Computed properties of Ce2GeBr2 (P-3m1)

Ce2GeBr2 was derived from La2GeBr2 (P-3m1; itself a constructed crystal) by replacing La by Ce.

rev-vdW-DF2: plane-wave DFT (VASP), gave the structure
rev-vdW-DF2+SOC: plane-wave DFT (VASP), at the rev-vdW-DF2 geometry
r2SCAN+D3(BJ): meta-GGA DFT (VASP), relaxed for itself

Computing times, on virtual CPUs of a shared Intel Xeon server
Method | k-points | One run
rev-vdW-DF2 (VASP) | 10×10×4 | 11 min on 4 CPUs
rev-vdW-DF2+SOC (VASP) | 10×10×4 | 8.5 min on 4 CPUs
r2SCAN+D3(BJ) (VASP) | 10×10×4 | 2.8 min on 12 CPUs
MS0 (VASP) | 10×10×4 | 11 min on 2 CPUs
HSE06+D3(BJ) (VASP) | 10×10×4 | 76 min on 16 CPUs
One run is the wall time to compute the 5-atom cell from scratch, at fixed geometry with those k-points, plus any analysis of its bands, orbitals and charges, which differs between methods. HSE06+D3(BJ) (VASP) takes its exact exchange from every second k-point along each axis.

The formation energy's elemental references include the Br2 molecule. rev-vdW-DF2: Without U the 4f levels lie too near the Fermi level. rev-vdW-DF2+SOC: Without U the 4f levels lie too near the Fermi level; the spins' axis needn't be the easy one; such a functional's orbital moments tend to be too small, by 30 to 50% in metallic Fe and Co and several times over in CoO; the orbital moments and any gap depend on which of an open shell's states the run finds, which needn't be the lowest. r2SCAN+D3(BJ): Without U the 4f levels lie too near the Fermi level. The density of states is a broadened average over interpolated bands, and can be 20% or more from the value at the Fermi level itself. The spins were started parallel, and another order may lie lower.

The crystal is trigonal, P-3m1 (No. 164), with a = 4.233 Å, c = 9.925 Å. Its sites are Ge 1a (0, 0, 0); Br 2d (2/3, 1/3, 0.349); Ce 2d (1/3, 2/3, 0.169).

Formation energy (eV/atom): rev-vdW-DF2 gives −1.466, r2SCAN+D3(BJ) gives −1.654
Spin moment per atom (μB): rev-vdW-DF2 gives 0.37, rev-vdW-DF2+SOC gives 0.34, r2SCAN+D3(BJ) gives 0.40
Volume per atom (Å³): rev-vdW-DF2 gives 30.80, r2SCAN+D3(BJ) gives 31.18
Density of states at E_F (states/eV per atom): rev-vdW-DF2 gives 2.71, rev-vdW-DF2+SOC gives 3.02, r2SCAN+D3(BJ) gives 2.28

It has no band gap in rev-vdW-DF2, and the states at the Fermi level are mainly Ce f. MS0 in the program VASP disagrees on the density of states at E_F, giving 0.81 states/eV per atom.